Relaxed structures: Ibam Ti6Ge5(110) on Immm Na2PtO2(011)

1 cell of Ti6Ge5(110) on 3 of Na2PtO2(011), with [001] along [11-1]; the film is strained by +4.4% and −3.2% in the plane and +0.2% along its normal. The learned potential PET-MAD placed the film on the substrate, for up to three pairs of terminations. DFT then relaxed up to 6 Å on each side of the interface, with the rest of the substrate held and the rest of the film rigid, and the same atoms of each slab alone.

The interface (20 Ge, 30 Na, 30 O, 15 Pt and 24 Ti atoms), relaxed in r2SCAN+rVV10:
119
Lattice="1.568 5.1972 0 -7.8398 5.1972 0 0 0 48" pbc="T T F"
Na -6.272 5.211 6.84
Na -3.136 5.211 6.84
Na 0 5.211 6.84
O -0.002 1.511 7.461
O -4.705 6.708 7.461
O -1.57 6.708 7.461
Pt -1.571 2.682 8.064
Pt -6.275 7.879 8.064
Pt -3.139 7.879 8.064
O -3.14 3.868 8.65
O -0.004 3.868 8.65
O -4.708 9.065 8.65
Na -0.007 0.236 9.412
Na -4.711 5.433 9.412
Na -1.575 5.433 9.412
Na -3.138 3.204 10.836
Na -0.002 3.204 10.836
Na -4.705 8.401 10.836
O -4.704 4.754 11.579
O -1.568 4.754 11.579
O -6.272 9.951 11.579
Pt -6.272 5.946 12.158
Pt -3.136 5.946 12.158
Pt 0 5.946 12.158
O 0 1.94 12.736
O -4.704 7.137 12.736
O -1.568 7.137 12.736
Na -4.704 3.474 13.48
Na -1.568 3.474 13.48
Na -6.272 8.671 13.48
Na 0 1.238 14.918
Na -4.704 6.435 14.918
Na -1.568 6.436 14.918
O -1.568 2.772 15.662
O -6.272 7.969 15.662
O -3.136 7.969 15.662
Pt -3.136 3.964 16.241
Pt 0 3.964 16.241
Pt -4.704 9.161 16.241
O -4.704 5.155 16.819
O -1.568 5.155 16.819
O -6.272 10.353 16.819
Na -1.568 1.492 17.564
Na -6.272 6.689 17.564
Na -3.136 6.689 17.564
Na -4.704 4.453 19.001
Na -1.568 4.454 19.001
Na -6.272 9.651 19.001
O -6.272 5.987 19.745
O -3.136 5.987 19.745
O 0 5.987 19.745
Pt 0 1.982 20.324
Pt -4.704 7.179 20.324
Pt -1.568 7.179 20.324
O -4.708 3.184 20.861
O -1.564 3.157 20.916
O -6.272 8.352 20.927
Na -3.123 4.726 21.572
Na -6.291 4.718 21.659
Na 0.002 4.694 21.705
Na -3.151 7.692 22.975
Na -1.587 2.396 23.105
Na -6.284 7.582 23.138
O -3.149 4.067 23.651
O -4.769 9.238 23.843
O 0.034 3.967 23.922
Pt -4.698 5.168 24.431
Pt -1.592 5.14 24.453
Pt -6.293 10.31 24.671
O -3.129 6.388 24.788
O -6.194 6.188 25.45
O -0.126 6.169 25.492
Na -3.241 2.827 25.628
Na -4.578 7.896 25.581
Na -0.112 2.63 25.735
Ti -5.767 5.713 27.38
Ti -0.493 5.725 27.49
Ge -6.307 9.396 27.498
Ge -3.078 6.089 27.698
Ti -4.429 8.085 28.451
Ti -3.152 3.46 28.574
Ti 0.047 2.493 28.703
Ge -1.984 1.658 30.103
Ge -1.168 4.364 30.074
Ge -5.78 6.809 30.123
Ti -6.234 10.09 30.075
Ge -4.95 4.226 30.269
Ti -3.048 6.338 30.444
Ti 0.135 2.515 31.532
Ti -3.14 3.482 32.019
Ti -4.703 8.183 32.241
Ti -5.46 5.57 32.411
Ti -0.847 5.602 32.414
Ge -6.347 10.102 32.613
Ge -3.091 6.328 33.137
Ge -1.25 2.898 33.561
Ge -6.523 7.347 33.929
Ge -4.68 3.914 34.352
Ge 0.121 5.302 34.933
Ti -6.946 4.647 35.047
Ti -2.312 4.642 35.131
Ti -1.513 7.234 35.15
Ti -4.574 6.784 35.506
Ti -0.07 2.565 35.924
Ti -4.667 3.967 37.119
Ge -2.712 6.162 37.249
Ge -6.622 5.935 37.336
Ge -5.832 8.589 37.332
Ge -2.009 3.123 37.387
Ti 0.02 5.38 37.445
Ti -4.611 6.811 38.799
Ti 0.023 2.553 39.078
Ti -2.445 4.662 39.448
Ti -1.585 7.156 39.432
Ti -7.071 4.698 39.65
Ge -4.793 3.814 39.838
Ge -0.051 5.199 40.045
Ge -6.144 7.087 40.901
Ge -3.971 5.934 41.242

The strained slab of Ibam Ti6Ge5(110) alone (20 Ge and 24 Ti atoms), relaxed in r2SCAN+rVV10:
44
Lattice="1.568 5.1972 0 -7.8398 5.1972 0 0 0 26.88" pbc="T T F"
Ge -6.327 9.875 6.492
Ge -3.087 6.141 6.648
Ti -0.716 5.618 7.093
Ti -5.527 5.55 7.182
Ti -4.586 8.148 7.226
Ti 0.064 2.548 7.639
Ti -3.177 3.473 7.591
Ti -6.256 10.078 9.192
Ge -1.991 1.742 9.282
Ge -5.023 4.06 9.343
Ge -1.227 4.305 9.269
Ge -5.789 7.076 9.264
Ti -3.132 6.312 9.449
Ti 0.104 2.521 10.691
Ti -3.175 3.504 11.118
Ti -5.475 5.6 11.486
Ti -4.712 8.208 11.452
Ti -0.86 5.627 11.564
Ge 1.478 4.94 11.739
Ge -3.113 6.341 12.267
Ge -1.272 2.911 12.691
Ge -6.546 7.36 13.059
Ge -4.702 3.927 13.482
Ge 0.099 5.315 14.063
Ti -6.968 4.66 14.177
Ti -2.335 4.655 14.261
Ti -1.536 7.247 14.28
Ti -4.596 6.797 14.636
Ti -0.092 2.578 15.054
Ti -4.69 3.98 16.25
Ge -2.734 6.175 16.379
Ge -2.032 3.136 16.517
Ge -6.645 5.948 16.466
Ge -5.854 8.602 16.462
Ti -0.002 5.393 16.575
Ti -4.634 6.824 17.929
Ti 0.001 2.566 18.208
Ti -2.468 4.675 18.578
Ti -1.607 7.169 18.562
Ti -7.093 4.711 18.78
Ge -4.815 3.827 18.968
Ge -0.073 5.212 19.175
Ge -6.166 7.1 20.031
Ge -3.994 5.947 20.372

The interface (20 Ge, 30 Na, 30 O, 15 Pt and 24 Ti atoms), relaxed in r2SCAN+rVV10:
119
Lattice="1.568 5.1972 0 -7.8398 5.1972 0 0 0 48" pbc="T T F"
Na -6.272 5.211 7.018
Na -3.136 5.211 7.018
Na 0 5.211 7.018
O -0.002 1.511 7.639
O -4.705 6.708 7.639
O -1.57 6.708 7.639
Pt -1.571 2.682 8.243
Pt -6.275 7.879 8.243
Pt -3.139 7.879 8.243
O -3.14 3.868 8.829
O -0.004 3.868 8.829
O -4.708 9.065 8.829
Na -0.007 0.236 9.591
Na -4.711 5.433 9.591
Na -1.575 5.433 9.591
Na -3.138 3.204 11.015
Na -0.002 3.204 11.015
Na -4.705 8.401 11.015
O -4.704 4.754 11.758
O -1.568 4.754 11.758
O -6.272 9.951 11.758
Pt -6.272 5.946 12.336
Pt -3.136 5.946 12.336
Pt 0 5.946 12.336
O 0 1.94 12.915
O -4.704 7.137 12.915
O -1.568 7.137 12.915
Na -4.704 3.474 13.659
Na -1.568 3.474 13.659
Na -6.272 8.671 13.659
Na 0 1.238 15.097
Na -4.704 6.435 15.097
Na -1.568 6.436 15.097
O -1.568 2.772 15.841
O -6.272 7.969 15.841
O -3.136 7.969 15.841
Pt -3.136 3.964 16.419
Pt 0 3.964 16.419
Pt -4.704 9.161 16.419
O -4.704 5.155 16.998
O -1.568 5.155 16.998
O -6.272 10.353 16.998
Na -1.568 1.492 17.742
Na -6.272 6.689 17.742
Na -3.136 6.689 17.742
Na -4.704 4.453 19.18
Na -1.568 4.454 19.18
Na -6.272 9.651 19.18
O -6.272 5.987 19.924
O -3.136 5.987 19.924
O 0 5.987 19.924
Pt 0 1.982 20.503
Pt -4.704 7.179 20.503
Pt -1.568 7.179 20.503
O -4.704 3.158 21.094
O -1.568 3.16 21.092
O -6.273 8.371 21.061
Na -6.265 4.728 21.801
Na -3.146 4.706 21.832
Na 0 4.711 21.828
Na -6.275 7.686 23.212
Na -1.561 2.418 23.287
Na -3.154 7.64 23.301
O -4.708 9.249 23.946
O -3.112 4.01 24.014
O -0.035 4.011 24.021
Pt -7.831 5.209 24.556
Pt -4.722 5.213 24.554
Pt -1.576 5.177 24.623
O -6.27 6.404 25.052
O -1.563 1.149 25.351
O -3.161 6.353 25.359
Na 0.094 2.659 25.955
Na -3.156 2.844 25.987
Na -4.813 7.979 26.006
Ge -0.285 5.428 27.164
Ge -3.013 5.674 27.301
Ge -6.205 4.759 28.359
Ge -1.605 3.255 28.628
Ti -3.944 3.979 28.887
Ti 0.801 3.998 28.907
Ti -0.007 1.348 29.073
Ti -1.501 6.179 29.392
Ti -4.677 7.038 29.371
Ti -6.229 4.704 31.004
Ge -3.419 5.253 31.119
Ge -6.692 7.682 31.06
Ge -2.674 7.841 31.11
Ge 0.364 5.452 31.16
Ti -1.528 3.216 31.327
Ti -4.767 7.06 32.516
Ti -1.445 6.092 32.939
Ti 0.041 1.346 33.295
Ti 0.813 3.949 33.315
Ti -3.826 3.944 33.397
Ge -6.163 4.617 33.513
Ge -1.558 3.224 34.092
Ge -3.4 6.655 34.517
Ge -5.965 7.403 34.885
Ge 0.031 5.639 35.307
Ge -4.77 4.251 35.888
Ti -7.111 4.906 36.003
Ti -3.125 2.308 36.108
Ti -2.322 4.889 36.082
Ti -0.045 2.791 36.433
Ti -4.564 7.006 36.873
Ti 0.03 5.609 38.105
Ge -1.879 3.347 38.216
Ge -6.674 6.228 38.279
Ge -2.627 6.366 38.302
Ge -5.908 8.797 38.284
Ti -4.676 4.185 38.409
Ti -0.012 2.792 39.929
Ti -4.619 7.04 39.883
Ti -2.939 2.178 40.338
Ti -2.413 4.818 40.377
Ti -6.953 4.904 40.477
Ge 0.036 5.319 40.949
Ge -4.748 3.872 41.09

The strained slab of Ibam Ti6Ge5(110) alone (20 Ge and 24 Ti atoms), relaxed in r2SCAN+rVV10:
44
Lattice="1.568 5.1972 0 -7.8398 5.1972 0 0 0 28" pbc="T T F"
Ge -0.526 6.343 7.042
Ge -2.968 6.54 7.387
Ge -6.275 4.758 8.219
Ge -1.609 3.398 8.367
Ti -3.988 3.924 8.614
Ti -0.106 1.403 8.81
Ti 0.763 4.057 8.864
Ti -4.673 7.001 9.213
Ti -1.5 6.04 9.495
Ti -6.245 4.642 10.852
Ge -3.5 5.207 10.949
Ge -6.723 7.645 10.89
Ge 0.434 5.509 11.044
Ge -2.702 7.867 10.958
Ti -1.543 3.237 11.143
Ti -4.781 7.035 12.358
Ti -1.445 6.091 12.792
Ti 0.042 1.345 13.148
Ti 0.814 3.947 13.168
Ti -3.826 3.942 13.25
Ge -6.163 4.616 13.366
Ge -1.558 3.223 13.945
Ge -3.399 6.654 14.37
Ge -5.965 7.402 14.738
Ge 0.032 5.638 15.161
Ge -4.769 4.25 15.742
Ti -7.11 4.905 15.856
Ti -2.322 4.888 15.935
Ti -3.125 2.307 15.961
Ti -0.045 2.789 16.286
Ti -4.564 7.005 16.727
Ti 0.03 5.608 17.959
Ge -1.878 3.346 18.069
Ge -6.673 6.227 18.132
Ge -5.907 8.796 18.137
Ge -2.626 6.365 18.155
Ti -4.675 4.183 18.262
Ti -4.619 7.039 19.736
Ti -0.011 2.791 19.782
Ti -2.938 2.177 20.192
Ti -2.413 4.816 20.23
Ti -6.953 4.902 20.331
Ge 0.036 5.318 20.802
Ge -4.747 3.871 20.943

The interface (20 Ge, 30 Na, 30 O, 15 Pt and 24 Ti atoms), relaxed in r2SCAN+rVV10:
119
Lattice="1.568 5.1972 0 -7.8398 5.1972 0 0 0 48" pbc="T T F"
Na -6.272 5.211 6.693
Na -3.136 5.211 6.693
Na 0 5.211 6.693
O -0.002 1.511 7.315
O -4.705 6.708 7.315
O -1.57 6.708 7.315
Pt -1.571 2.682 7.918
Pt -6.275 7.879 7.918
Pt -3.139 7.879 7.918
O -3.14 3.868 8.504
O -0.004 3.868 8.504
O -4.708 9.065 8.504
Na -0.007 0.236 9.266
Na -4.711 5.433 9.266
Na -1.575 5.433 9.266
Na -3.138 3.204 10.69
Na -0.002 3.204 10.69
Na -4.705 8.401 10.69
O -4.704 4.754 11.433
O -1.568 4.754 11.433
O -6.272 9.951 11.433
Pt -6.272 5.946 12.011
Pt -3.136 5.946 12.011
Pt 0 5.946 12.011
O 0 1.94 12.59
O -4.704 7.137 12.59
O -1.568 7.137 12.59
Na -4.704 3.474 13.334
Na -1.568 3.474 13.334
Na -6.272 8.671 13.334
Na 0 1.238 14.772
Na -4.704 6.435 14.772
Na -1.568 6.436 14.772
O -1.568 2.772 15.516
O -6.272 7.969 15.516
O -3.136 7.969 15.516
Pt -3.136 3.964 16.095
Pt 0 3.964 16.095
Pt -4.704 9.161 16.095
O -4.704 5.155 16.673
O -1.568 5.155 16.673
O -6.272 10.353 16.673
Na -1.568 1.492 17.418
Na -6.272 6.689 17.418
Na -3.136 6.689 17.418
Na -4.704 4.453 18.855
Na -1.568 4.454 18.855
Na -6.272 9.651 18.855
O -6.272 5.987 19.599
O -3.136 5.987 19.599
O 0 5.987 19.599
Pt 0 1.982 20.178
Pt -4.704 7.179 20.178
Pt -1.568 7.179 20.178
O -1.57 3.172 20.744
O -6.272 8.37 20.736
O -4.702 3.156 20.774
Na -6.271 4.716 21.491
Na 0.002 4.722 21.49
Na -3.144 4.699 21.552
Na -1.578 2.447 22.898
Na -6.294 7.669 22.886
Na -3.132 7.601 22.983
O -0.056 4.015 23.645
O -4.663 9.206 23.632
O -3.15 3.955 23.785
Pt 1.56 5.186 24.185
Pt -4.729 5.156 24.328
Pt -1.564 5.154 24.334
O -1.548 1.153 24.771
O -6.303 6.374 24.751
O -3.158 6.276 25.195
Na -4.868 7.948 25.547
Na -2.999 2.645 25.586
Na 0 2.652 25.553
Ge -3.253 5.95 27.106
Ge -6.363 4.345 27.974
Ge -1.633 2.997 28.189
Ti -3.997 3.728 28.425
Ti -0.059 1.071 28.662
Ti 0.715 3.716 28.763
Ti -1.474 5.815 28.978
Ti -4.824 6.805 29
Ti -6.282 4.381 30.603
Ge -3.491 4.995 30.679
Ge -6.774 7.336 30.731
Ge -2.708 7.566 30.669
Ge 0.32 5.277 30.809
Ti -1.565 3 30.912
Ti -4.789 6.791 32.117
Ti -1.548 5.809 32.546
Ti -0.006 1.093 32.924
Ti 0.79 3.688 32.904
Ti -3.869 3.66 33.006
Ge -6.189 4.39 33.121
Ge -1.582 3.007 33.701
Ge -3.445 6.363 34.125
Ge -5.997 7.156 34.494
Ge -0.025 5.314 34.916
Ge -4.825 3.926 35.497
Ti -5.571 9.87 35.611
Ti -2.395 4.633 35.714
Ti -1.595 7.229 35.695
Ti -0.055 2.53 36.057
Ti -4.639 6.731 36.493
Ti -0.001 5.333 37.682
Ge -1.916 3.069 37.802
Ge -6.72 5.931 37.934
Ge -2.662 6.155 37.883
Ge -5.926 8.553 37.93
Ti -4.714 3.924 38.002
Ti -0.099 2.531 39.583
Ti -4.602 6.718 39.57
Ti -2.325 4.606 39.908
Ti -1.536 7.244 39.932
Ti -5.468 9.816 40.263
Ge 0.021 5.334 40.424
Ge -4.669 3.936 40.621
Ge -6.269 7.227 41.371

The strained slab of Ibam Ti6Ge5(110) alone (20 Ge and 24 Ti atoms), relaxed in r2SCAN+rVV10:
44
Lattice="1.568 5.1972 0 -7.8398 5.1972 0 0 0 28" pbc="T T F"
Ge -3.152 6.343 6.901
Ge -6.314 4.434 7.66
Ge -1.621 3.026 7.88
Ti -3.996 3.65 8.007
Ti -0.097 1.07 8.333
Ti 0.752 3.696 8.357
Ti -1.516 5.761 8.742
Ti -4.804 6.738 8.76
Ti -6.3 4.359 10.301
Ge -3.517 4.93 10.37
Ge -6.789 7.341 10.402
Ge -2.716 7.564 10.374
Ge 0.329 5.232 10.488
Ti -1.585 2.958 10.617
Ti -4.811 6.748 11.813
Ti -1.548 5.763 12.247
Ti -0.014 1.067 12.62
Ti 0.782 3.663 12.6
Ti -3.878 3.635 12.702
Ge -6.197 4.364 12.817
Ge -1.59 2.981 13.397
Ge -3.454 6.337 13.821
Ge -6.006 7.13 14.19
Ge -0.033 5.288 14.612
Ge -4.834 3.9 15.193
Ti -5.579 9.844 15.307
Ti -2.403 4.607 15.41
Ti -1.603 7.203 15.391
Ti -0.064 2.504 15.753
Ti -4.648 6.705 16.189
Ti -0.009 5.307 17.378
Ge -1.925 3.043 17.498
Ge -6.729 5.905 17.63
Ge -2.67 6.129 17.579
Ge -5.935 8.527 17.626
Ti -4.722 3.898 17.698
Ti -0.107 2.506 19.278
Ti -4.611 6.692 19.266
Ti -2.334 4.58 19.604
Ti -1.545 7.218 19.628
Ti -5.477 9.79 19.959
Ge 0.012 5.308 20.12
Ge -4.677 3.91 20.317
Ge -6.278 7.201 21.067
